Relaxed structures from a DFT study of these cases:
- C on O's site with added F near the interface of amorphous Al2O3 on amorphous InGaZnO4
- C on O's site near the interface of amorphous Al2O3 on amorphous InGaZnO4

They can include metastable forms and reference structures, such as a clean host or a free molecule. Learned potentials proposed many of the starting structures, and made any amorphous part.

A periodic cell (Al52CGa20In20O157Zn20, charge +2), relaxed in r2SCAN:
270
Lattice="11 0 0 0 11 0 0 0 25.6374" pbc="T T T"
O 7.567 9.487 0.239
Ga 8.28 3.76 0.326
O 0.269 9.924 0.251
In 2.565 3.949 0.501
O 5.681 7.188 0.64
Zn 6.947 0.262 0.693
Zn 3.554 0.533 0.684
Ga 5.682 5.307 1.078
O 8.963 5.332 1.104
In 3.566 7.515 1.083
O 1.384 7.72 1.139
In 9.403 9.091 1.064
O 5.864 3.237 1.192
In 10.942 6.146 1.159
O 3.829 5.385 1.331
O 9.071 2.66 1.613
Zn 10.969 2.906 1.636
O 3.333 9.822 1.617
O 0.415 0.988 1.749
O 3.106 2.202 1.651
Zn 1.458 9.64 1.843
O 0.927 4.476 2.176
O 5.818 0.287 2.369
O 9.636 7.548 2.548
O 8.78 10.615 2.463
Ga 5.772 2.118 2.581
O 6.395 5.567 2.865
Zn 8.453 5.817 2.958
Ga 10.357 0.315 3.073
O 4.297 7.708 3.089
Ga 2.84 2.016 3.437
Zn 8.825 2.881 3.501
O 0.384 9.739 3.494
In 4.266 9.883 3.505
O 1.045 6.725 3.725
O 7.134 2.097 3.847
O 4.586 2.688 3.917
Zn 4.988 4.698 3.96
Ga 1.327 4.884 3.961
Ga 10.726 7.991 3.98
In 7.363 10.917 4.128
O 2.921 0.377 4.22
O 9.376 4.539 4.254
Zn 2.874 7.122 4.264
In 6.047 7.33 4.264
O 1.644 3.014 4.37
O 10.095 1.476 4.478
O 6.016 9.39 4.49
O 3.205 5.191 4.557
O 7.936 6.883 5.001
Zn 1.583 10.186 5.018
O 2.936 8.831 5.136
Ga 5.754 2.418 5.494
O 6.182 4.238 5.532
O 8.752 10.045 5.47
Zn 0.098 2.961 5.627
O 10.665 8.147 5.79
O 0.842 4.896 5.896
O 6.623 0.897 5.978
In 8.317 4.98 5.961
O 5.066 6.835 6.093
In 2.784 3.994 6.308
In 9.753 0.549 6.442
O 4.178 2.337 6.623
In 8.657 8.225 6.581
Zn 0.302 6.534 6.713
O 0.824 10.764 6.722
In 3.879 8.28 6.921
Zn 2.751 0.89 7.034
O 9.731 2.63 7.028
O 1.515 2.499 7.153
Zn 5.709 5.388 7.261
O 4.184 10.371 7.294
O 9.421 6.302 7.381
O 1.736 7.664 7.622
In 6.378 10.774 7.678
O 7.443 4.431 7.795
Ga 0.819 9.287 7.845
O 7.067 8.767 7.854
O 3.976 4.542 7.974
O 8.451 0.413 8.118
In 8.069 2.546 8.509
Ga 4.398 2.596 8.564
O 10.135 9.084 8.621
O 6.075 1.819 8.715
In 0.27 3.081 8.734
Zn 8.57 5.517 9.006
O 4.14 8.305 9.049
O 3.293 1.095 9.075
O 5.827 6.086 9.215
Ga 3.881 10.209 9.196
O 1.927 9.767 9.339
O 9.47 3.827 9.608
Zn 2.228 7.667 9.599
O 10.922 1.251 9.713
Ga 4.283 5.236 9.719
In 6.262 8.068 9.684
O 5.702 10.297 9.841
In 9.38 10.921 9.931
O 1.647 4.032 9.979
Zn 1.635 0.523 10.108
Ga 10.04 7.963 10.122
O 8.426 7.038 10.248
O 4.346 3.443 10.287
O 0.538 7.008 10.471
Zn 6.178 1.142 10.622
O 8.103 1.501 10.566
O 3.252 6.39 10.757
Ga 2.752 3.072 11.213
O 9.81 9.42 11.305
In 9.395 2.801 11.563
O 2.167 1.41 11.705
O 6.062 5.005 11.709
In 1.119 5.38 11.669
O 5.869 7.938 11.948
O 3.37 9.367 11.895
Ga 4.06 7.552 11.975
Zn 8.333 6.334 12.103
O 5.207 1.24 12.224
O 0.124 3.579 12.282
O 8.495 4.524 12.402
O 2.711 4.307 12.567
C 5.404 5.272 12.607
Zn 4.777 10.467 12.591
O 10.079 1.102 12.817
Ga 0.931 1.26 13.06
Ga 9.828 9.101 13.124
O 8.378 7.87 13.243
Ga 2.214 9.077 13.4
O 3.144 7.327 13.505
O 0.472 8.285 13.55
Ga 5.593 2.342 13.672
O 0.293 5.652 13.682
Ga 6.636 8.315 13.688
O 7.482 2.342 13.8
Zn 4.032 4.154 13.915
O 1.557 10.755 13.931
Al 8.036 4.013 14.01
O 6.163 10.079 13.974
Al 0.16 3.941 14.079
O 1.107 2.481 14.373
O 9.515 10.056 14.622
O 7.123 5.284 14.681
In 9.169 1.179 14.758
O 9.544 3.532 14.831
Al 0.506 6.964 14.78
O 3.12 9.211 15.126
O 5.766 7.587 15.214
Al 3.603 7.469 15.321
O 5.245 1.433 15.372
O 4.103 5.681 15.391
Al 6.135 10.929 15.554
O 1.939 6.749 15.742
Al 2.001 10.465 15.691
O 3.107 3.43 15.831
Al 5.842 5.707 15.762
O 10.236 7.332 15.943
O 7.759 0.338 16.145
Al 1.432 2.488 16.13
O 0.693 4.254 16.067
Al 9.864 9.126 16.09
Al 2.438 5.066 16.157
O 2.352 1.016 16.351
O 0.51 9.751 16.421
Al 4.604 2.712 16.468
O 8.231 8.48 16.525
O 10.619 1.834 16.553
Al 9.873 3.504 16.678
O 5.751 4.093 16.745
O 5.517 9.777 16.744
Al 8.821 6.782 16.905
Al 6.515 8.284 16.871
O 8.923 5.018 17.038
O 8.107 2.718 17.244
O 6.833 6.423 17.226
O 4.002 7.643 17.299
Al 7.312 4.229 17.544
O 2.774 10.157 17.728
Al 7.873 1.066 17.761
O 2.532 5.207 17.912
Al 4.237 9.301 17.865
O 4.315 1.959 18.005
O 1.58 2.598 18.084
Al 1.047 9.593 18.124
Al 2.664 1.052 18.207
Al 2.808 6.865 18.375
O 10.325 3.49 18.514
Al 10.887 1.752 18.599
O 1.44 7.928 18.556
O 10.277 9.096 18.629
O 6.474 0.474 18.661
O 9.321 0.747 18.723
Al 1.179 4.283 18.702
O 6.63 8.438 18.7
O 0.914 0.226 18.847
O 8.94 6.843 18.819
O 0.106 5.723 18.879
Al 7.128 6.731 19.085
O 7.487 4.774 19.247
Al 9.46 4.977 19.177
Al 10.799 7.436 19.23
Al 5.139 1.488 19.523
O 4.538 9.337 19.668
Al 9.489 10.28 19.683
Al 6.365 9.936 19.817
O 3.354 0.875 19.945
O 3.487 6.721 19.995
O 0.427 1.933 20.44
O 1.856 4.252 20.399
O 5.96 6.359 20.35
O 6.029 2.8 20.464
O 7.996 10.07 20.496
Al 0.957 0.225 20.738
Al 6.136 4.603 20.825
Al 4.853 7.751 20.785
O 2.017 9.752 20.843
O 5.605 0.342 20.913
O 9.684 4.825 20.922
O 0.051 7.474 20.978
Al 3.726 10.428 20.987
Al 2.942 5.472 21.109
O 10.419 10.419 21.122
Al 1.262 2.989 21.51
O 6.201 8.751 21.49
O 4.374 4.555 21.651
Al 6.621 1.658 21.844
Al 0.022 5.807 21.819
Al 1.629 8.192 21.787
O 3.596 8.299 22.012
O 1.792 6.308 22.161
Al 7.589 9.607 22.159
O 8.282 2.358 22.267
O 7.181 4.858 22.315
Al 8.879 4.216 22.415
O 1.002 0.495 22.547
O 2.657 2.493 22.549
O 0.327 3.976 22.616
O 3.861 10.951 22.776
Al 4.139 3.362 22.942
Al 10.596 10.267 22.901
O 7.008 0.107 23.024
O 9.058 9.084 23.016
O 5.605 2.386 23.138
O 9.77 5.955 23.109
Al 2.467 0.872 23.333
O 0.749 8.87 23.282
O 5.013 6.468 23.544
Al 4.139 7.944 23.64
Al 6.56 5.775 23.715
Al 9.263 7.473 23.792
Al 5.354 10.856 23.751
Al 8.707 1.738 23.893
O 10.002 0.548 24.209
O 9.298 3.559 24.239
O 7.563 7.175 24.207
Al 0.083 3.948 24.341
O 5.358 9.147 24.258
O 4.066 3.485 24.705
O 2.822 8.064 24.773
O 2.144 0.537 24.987
Al 5.715 2.654 25.039
Al 1.038 8.405 25.022
O 6.673 4.619 25.1
O 5.199 0.822 25.249
O 7.497 1.961 25.193
O 0.996 5.162 25.203
O 10.262 7.671 25.246
Al 6.548 8.24 25.213
O 0.592 2.592 25.347
Al 0.442 0.757 25.519

A periodic cell (Al52CGa20In20O157Zn20, charge +2), relaxed in r2SCAN:
270
Lattice="11 0 0 0 11 0 0 0 25.6374" pbc="T T T"
O 7.57 9.488 0.237
Ga 8.289 3.756 0.313
O 0.271 9.925 0.252
In 2.576 3.956 0.496
O 5.695 7.193 0.648
Zn 6.942 0.261 0.685
Zn 3.545 0.542 0.672
Ga 5.693 5.311 1.068
O 8.97 5.33 1.095
In 3.574 7.519 1.079
O 1.39 7.725 1.14
In 9.407 9.095 1.055
O 5.862 3.241 1.184
In 10.946 6.152 1.157
O 3.84 5.389 1.335
O 3.105 2.208 1.649
O 9.076 2.662 1.61
Zn 10.977 2.908 1.633
O 3.335 9.834 1.616
O 0.418 0.988 1.75
Zn 1.46 9.645 1.841
O 0.924 4.481 2.186
O 5.827 0.293 2.373
O 9.639 7.552 2.545
O 8.786 10.613 2.472
Ga 5.776 2.126 2.574
O 6.401 5.572 2.862
Zn 8.456 5.819 2.942
Ga 10.36 0.322 3.076
O 4.3 7.719 3.087
Ga 2.842 2.024 3.435
Zn 8.83 2.888 3.495
O 0.389 9.746 3.497
In 4.272 9.896 3.498
O 1.046 6.736 3.736
O 7.135 2.111 3.845
O 4.59 2.7 3.911
Zn 4.984 4.71 3.946
Ga 1.328 4.893 3.963
Ga 10.726 8.002 3.977
In 7.367 10.927 4.126
O 2.929 0.389 4.224
O 9.375 4.547 4.25
Zn 2.876 7.136 4.261
In 6.051 7.341 4.255
O 1.656 3.022 4.383
O 10.099 1.484 4.487
O 6.018 9.401 4.494
O 3.207 5.205 4.559
O 7.938 6.9 4.999
Zn 1.587 10.197 5.014
O 2.943 8.845 5.135
Ga 5.76 2.432 5.483
O 6.181 4.254 5.529
O 8.747 10.064 5.486
Zn 0.101 2.968 5.634
O 10.666 8.166 5.789
O 0.84 4.904 5.897
In 8.312 4.996 5.949
O 6.633 0.917 5.979
O 5.078 6.852 6.094
In 2.783 4.002 6.303
In 9.755 0.561 6.455
O 4.181 2.346 6.618
In 8.656 8.237 6.575
Zn 0.307 6.549 6.7
O 0.833 10.779 6.723
In 3.89 8.298 6.914
Zn 2.748 0.901 7.034
O 9.742 2.64 7.05
O 1.519 2.513 7.168
Zn 5.713 5.401 7.254
O 4.19 10.388 7.301
O 9.426 6.316 7.369
O 1.743 7.679 7.612
In 6.384 10.792 7.674
O 7.451 4.445 7.791
O 7.068 8.786 7.85
Ga 0.823 9.3 7.842
O 3.98 4.558 7.966
O 8.451 0.433 8.139
Ga 4.404 2.604 8.545
In 8.072 2.566 8.518
O 10.146 9.112 8.634
O 6.081 1.83 8.712
In 0.262 3.082 8.751
Zn 8.589 5.534 8.989
O 4.148 8.315 9.049
O 3.3 1.108 9.087
O 5.838 6.097 9.219
Ga 3.887 10.22 9.201
O 1.937 9.77 9.34
O 9.461 3.847 9.639
Zn 2.232 7.671 9.582
O 10.926 1.25 9.718
Ga 4.29 5.245 9.708
In 6.266 8.085 9.673
O 5.705 10.315 9.852
O 1.667 4.016 9.98
In 9.372 10.944 9.956
Zn 1.634 0.522 10.107
Ga 10.062 7.995 10.133
O 8.435 7.074 10.216
O 4.368 3.447 10.267
O 0.541 7.002 10.444
Zn 6.168 1.165 10.616
O 8.097 1.533 10.595
O 3.258 6.399 10.753
Ga 2.789 3.046 11.195
O 9.791 9.438 11.329
In 9.339 2.85 11.62
In 1.163 5.37 11.635
O 2.164 1.406 11.709
O 6.003 4.981 11.699
O 5.886 7.925 11.947
O 3.406 9.406 11.886
Zn 8.305 6.403 12.04
Ga 4.068 7.58 11.961
O 5.249 1.294 12.254
O 0.095 3.598 12.283
O 2.764 4.285 12.543
O 8.431 4.608 12.462
C 5.405 5.287 12.623
Zn 4.782 10.526 12.607
O 10.053 1.135 12.873
Ga 0.917 1.286 13.063
Ga 9.829 9.125 13.162
O 8.365 7.885 13.256
Ga 2.233 9.123 13.372
O 3.149 7.349 13.489
O 0.505 8.312 13.458
O 0.424 5.657 13.633
Ga 5.641 2.376 13.714
Ga 6.622 8.343 13.697
O 7.516 2.447 13.907
O 1.545 10.777 13.929
Zn 4.014 4.14 13.952
O 6.161 10.101 13.982
Al 0.192 3.975 14.08
Al 8.081 4.109 14.091
O 1.128 2.513 14.364
Al 0.578 7.001 14.686
O 9.522 10.03 14.694
In 9.216 1.162 14.841
O 9.588 3.674 14.87
O 7.447 5.529 14.965
O 3.143 9.241 15.095
O 5.724 7.571 15.198
Al 3.613 7.493 15.313
O 5.248 1.427 15.373
O 4.096 5.687 15.391
Al 6.136 10.922 15.578
O 1.944 6.783 15.738
O 10.168 7.249 15.688
Al 1.994 10.457 15.688
O 3.116 3.443 15.829
Al 5.811 5.733 15.824
Al 1.426 2.506 16.128
O 0.719 4.276 16.078
Al 8.574 6.531 16.121
O 7.755 0.335 16.178
Al 2.429 5.089 16.167
Al 9.844 9.009 16.152
O 2.322 1.02 16.34
O 8.159 8.306 16.338
O 0.525 9.656 16.376
O 10.594 1.868 16.515
Al 4.607 2.712 16.461
Al 9.874 3.559 16.716
O 5.795 4.076 16.666
O 5.515 9.757 16.75
Al 6.506 8.259 16.919
O 8.923 5.1 17.133
O 8.11 2.758 17.232
O 6.723 6.404 17.294
O 3.967 7.656 17.3
Al 7.305 4.262 17.593
O 2.753 10.161 17.701
Al 7.864 1.109 17.775
O 2.531 5.223 17.916
Al 4.214 9.309 17.86
O 4.301 1.977 17.998
O 1.563 2.599 18.078
Al 1.017 9.58 18.091
Al 2.647 1.054 18.194
Al 2.759 6.89 18.39
O 10.322 3.507 18.522
O 10.177 9.088 18.495
Al 10.881 1.773 18.636
O 1.383 7.945 18.582
O 6.461 0.505 18.656
O 9.316 0.777 18.723
Al 1.165 4.304 18.704
O 6.717 8.489 18.698
O 0.885 0.209 18.824
O 0.109 5.737 18.878
Al 7.199 6.779 19.131
Al 9.451 5.04 19.23
O 7.464 4.732 19.291
O 8.939 6.83 19.276
Al 10.699 7.428 19.26
Al 5.12 1.497 19.522
O 4.552 9.333 19.645
Al 9.475 10.278 19.644
Al 6.374 9.953 19.814
O 3.341 0.866 19.922
O 3.466 6.74 19.995
O 5.951 6.374 20.328
O 0.444 1.92 20.44
O 1.867 4.251 20.39
O 6.007 2.794 20.47
O 7.995 10.149 20.507
Al 0.972 0.203 20.72
Al 6.151 4.614 20.797
Al 4.856 7.752 20.771
O 2.045 9.75 20.842
O 5.58 0.338 20.907
O 9.757 4.724 20.953
O 0.095 7.471 20.994
Al 3.745 10.429 20.983
Al 2.95 5.474 21.106
O 10.444 10.363 21.07
Al 1.281 2.988 21.504
O 6.216 8.76 21.464
O 4.383 4.562 21.647
Al 6.613 1.654 21.839
Al 0.051 5.789 21.83
Al 1.648 8.18 21.778
O 3.619 8.298 22.011
Al 7.596 9.614 22.148
O 1.821 6.302 22.182
O 8.273 2.347 22.263
O 7.187 4.861 22.302
Al 8.872 4.2 22.408
O 0.994 0.482 22.529
O 2.683 2.463 22.519
O 0.416 3.98 22.647
O 3.862 10.939 22.778
Al 4.144 3.36 22.929
Al 10.602 10.249 22.871
O 7.001 0.104 23.022
O 9.066 9.083 22.999
O 5.608 2.384 23.14
O 9.783 5.944 23.106
Al 2.462 0.857 23.316
O 0.763 8.87 23.279
O 5.023 6.466 23.567
Al 4.145 7.939 23.64
Al 6.572 5.774 23.704
Al 9.276 7.469 23.775
Al 5.353 10.851 23.753
Al 8.707 1.726 23.884
O 10.004 0.539 24.195
O 9.309 3.549 24.223
O 7.576 7.175 24.199
Al 0.094 3.949 24.345
O 5.364 9.143 24.258
O 4.065 3.486 24.695
O 2.83 8.068 24.775
O 2.139 0.537 24.975
Al 5.716 2.654 25.031
Al 1.044 8.409 25.017
O 6.685 4.619 25.093
O 7.502 1.961 25.19
O 1.001 5.161 25.22
O 10.268 7.673 25.239
Al 6.558 8.235 25.206
O 5.2 0.821 25.251
O 0.589 2.59 25.354
Al 0.438 0.756 25.51

A periodic cell (Al52CGa20In20O157Zn20, charge +2), relaxed in r2SCAN:
270
Lattice="11 0 0 0 11 0 0 0 25.6374" pbc="T T T"
O 7.564 9.483 0.236
O 0.271 9.923 0.248
Ga 8.285 3.759 0.315
In 2.573 3.954 0.494
O 5.683 7.185 0.629
Zn 6.954 0.259 0.695
Zn 3.55 0.542 0.682
In 9.405 9.091 1.047
Ga 5.69 5.308 1.069
O 8.961 5.335 1.094
In 3.573 7.517 1.076
O 1.392 7.723 1.14
O 5.873 3.245 1.185
In 10.943 6.151 1.164
O 3.837 5.386 1.335
O 9.084 2.667 1.605
Zn 10.985 2.911 1.635
O 3.335 9.832 1.623
O 0.424 0.989 1.74
O 3.115 2.21 1.653
Zn 1.46 9.644 1.836
O 0.929 4.487 2.187
O 5.826 0.297 2.379
O 8.775 10.623 2.441
O 9.64 7.555 2.542
Ga 5.782 2.132 2.578
O 6.401 5.578 2.86
Zn 8.453 5.827 2.945
Ga 10.352 0.32 3.05
O 4.305 7.715 3.088
Ga 2.854 2.033 3.439
Zn 8.838 2.901 3.491
O 0.386 9.751 3.489
In 4.268 9.896 3.505
O 1.039 6.736 3.738
O 7.146 2.117 3.841
O 4.599 2.71 3.914
Zn 4.996 4.714 3.953
Ga 1.341 4.897 3.968
Ga 10.721 8.009 3.978
In 7.356 10.924 4.11
O 2.939 0.402 4.242
O 9.385 4.558 4.25
Zn 2.865 7.146 4.246
In 6.044 7.336 4.277
O 10.109 1.491 4.448
O 1.664 3.036 4.369
O 6.009 9.398 4.503
O 3.222 5.222 4.57
O 7.941 6.907 4.991
Zn 1.585 10.209 5.009
O 2.941 8.851 5.126
O 8.755 10.046 5.432
Ga 5.779 2.446 5.485
O 6.197 4.267 5.531
Zn 0.123 2.971 5.612
O 10.669 8.17 5.789
O 0.869 4.909 5.916
In 8.315 5.006 5.947
O 6.626 0.91 5.962
O 5.102 6.851 6.142
In 2.822 4.038 6.33
In 9.756 0.557 6.39
O 4.215 2.387 6.63
In 8.656 8.245 6.573
Zn 0.304 6.551 6.701
O 0.813 10.784 6.707
In 3.885 8.306 6.908
Zn 2.804 0.921 7.004
O 9.762 2.628 7.002
O 1.557 2.503 7.125
Zn 5.733 5.407 7.314
O 4.18 10.402 7.282
O 9.424 6.323 7.362
O 1.749 7.69 7.597
In 6.384 10.805 7.671
O 7.456 4.457 7.798
O 7.07 8.796 7.848
Ga 0.82 9.305 7.822
O 4.012 4.57 8.029
O 8.473 0.426 8.073
In 8.104 2.562 8.478
Ga 4.436 2.633 8.579
O 10.145 9.089 8.618
O 6.109 1.848 8.699
In 0.331 3.082 8.699
Zn 8.604 5.534 8.999
O 4.148 8.329 9.038
O 3.311 1.141 9.082
Ga 3.882 10.243 9.183
O 1.932 9.804 9.315
O 5.891 6.077 9.362
O 9.541 3.846 9.535
Zn 2.23 7.68 9.562
In 6.263 8.109 9.68
O 10.919 1.309 9.796
Ga 4.332 5.24 9.804
O 5.701 10.346 9.816
In 9.399 10.904 9.87
O 1.726 3.99 9.969
Zn 1.648 0.548 10.119
Ga 10.043 7.96 10.132
O 8.414 7.063 10.218
O 4.446 3.451 10.336
O 0.544 6.987 10.407
O 8.14 1.494 10.524
Zn 6.211 1.185 10.619
O 3.247 6.422 10.754
Ga 2.836 3.052 11.232
O 9.816 9.438 11.28
In 9.527 2.754 11.439
In 1.182 5.376 11.609
O 2.211 1.402 11.73
Ga 4.027 7.628 11.941
O 5.806 8.077 11.894
O 3.329 9.442 11.883
Zn 8.043 6.311 12.014
O 5.266 1.305 12.236
O 8.453 4.447 12.201
O 0.185 3.572 12.262
O 2.8 4.345 12.528
Zn 4.731 10.559 12.57
O 10.088 1.141 12.856
Ga 0.943 1.284 13.071
Ga 9.773 9.095 13.097
O 6.28 5.785 13.161
O 8.283 7.925 13.156
O 0.465 8.306 13.429
Ga 2.185 9.139 13.374
O 3.129 7.367 13.479
O 0.416 5.635 13.622
Ga 6.564 8.415 13.648
Ga 5.617 2.416 13.702
Al 8.265 3.962 13.84
O 7.498 2.406 13.929
Zn 3.996 4.123 13.95
O 6.106 10.156 13.975
O 1.504 10.776 13.963
Al 0.257 3.943 14.051
O 1.21 2.509 14.368
C 6.549 5.636 14.36
O 9.5 10.03 14.619
O 7.918 5.614 14.651
Al 0.543 6.998 14.651
In 9.194 1.145 14.809
O 9.651 3.555 14.793
O 3.085 9.244 15.112
O 5.672 7.677 15.224
Al 3.534 7.514 15.3
O 5.238 1.458 15.396
O 3.936 5.701 15.395
Al 6.104 10.949 15.578
O 10.165 7.276 15.682
Al 1.951 10.457 15.718
O 1.864 6.819 15.754
O 3.077 3.453 15.898
Al 5.536 5.71 16.035
Al 1.431 2.493 16.148
O 0.675 4.263 16.077
Al 9.825 9.038 16.065
O 7.749 0.292 16.169
Al 2.339 5.103 16.176
Al 8.614 6.562 16.183
O 8.17 8.333 16.344
O 2.325 1.007 16.373
O 0.463 9.692 16.41
O 10.605 1.842 16.515
Al 4.551 2.685 16.498
Al 9.878 3.527 16.679
O 5.71 4.078 16.808
O 5.484 9.794 16.768
Al 6.496 8.3 16.867
O 8.895 5.046 17.055
O 8.094 2.713 17.191
O 6.765 6.397 17.201
O 3.967 7.619 17.309
Al 7.308 4.203 17.587
O 2.716 10.121 17.72
Al 7.857 1.071 17.763
O 2.494 5.224 17.923
Al 4.194 9.291 17.861
O 4.27 1.934 18.032
O 1.544 2.592 18.1
Al 0.977 9.565 18.124
Al 2.622 1.025 18.229
Al 2.741 6.88 18.408
O 10.287 3.493 18.509
Al 10.864 1.765 18.636
O 1.365 7.922 18.59
O 10.192 9.08 18.596
O 6.458 0.489 18.665
O 9.304 0.766 18.728
Al 1.154 4.287 18.726
O 6.69 8.462 18.664
O 0.875 0.21 18.843
O 0.092 5.713 18.902
Al 7.19 6.766 19.098
Al 9.441 5.007 19.246
O 8.928 6.8 19.212
O 7.471 4.711 19.269
Al 10.687 7.412 19.275
Al 5.105 1.464 19.543
O 4.543 9.311 19.646
Al 9.469 10.284 19.677
Al 6.363 9.932 19.806
O 3.316 0.826 19.961
O 3.459 6.726 20.008
O 5.941 6.346 20.287
O 1.865 4.244 20.405
O 0.427 1.925 20.452
O 5.999 2.775 20.473
O 7.98 10.121 20.507
Al 0.962 0.208 20.736
Al 6.139 4.595 20.79
Al 4.857 7.73 20.769
O 2 9.726 20.841
O 5.579 0.312 20.917
O 9.739 4.713 20.967
O 0.063 7.448 21.013
Al 3.715 10.369 21.009
Al 2.945 5.465 21.121
O 10.418 10.402 21.109
Al 1.278 2.978 21.517
O 6.222 8.722 21.458
O 4.381 4.55 21.648
Al 6.61 1.634 21.84
Al 0.043 5.772 21.845
Al 1.616 8.171 21.783
O 3.62 8.335 21.996
O 1.819 6.308 22.189
Al 7.587 9.595 22.151
O 8.263 2.341 22.27
O 7.171 4.858 22.294
Al 8.851 4.191 22.42
O 1 0.482 22.544
O 2.683 2.461 22.53
O 0.425 3.988 22.654
O 3.858 10.93 22.791
Al 4.147 3.349 22.932
Al 10.594 10.253 22.891
O 7.002 0.092 23.024
O 9.058 9.076 23.009
O 5.604 2.364 23.144
O 9.774 5.93 23.121
Al 2.467 0.858 23.328
O 0.751 8.866 23.284
O 5.012 6.478 23.522
Al 4.14 7.955 23.628
Al 6.555 5.776 23.696
Al 9.27 7.46 23.779
Al 5.353 10.857 23.759
Al 8.703 1.722 23.889
O 10.002 0.54 24.206
O 9.306 3.543 24.223
O 7.566 7.17 24.195
Al 0.089 3.955 24.349
O 5.364 9.145 24.254
O 4.069 3.486 24.697
O 2.828 8.069 24.769
O 2.144 0.539 24.986
Al 5.718 2.652 25.035
Al 1.042 8.404 25.018
O 6.676 4.617 25.082
O 7.501 1.959 25.195
O 0.997 5.167 25.222
O 10.264 7.667 25.241
Al 6.554 8.235 25.201
O 5.204 0.819 25.261
O 0.595 2.595 25.351
Al 0.442 0.758 25.511
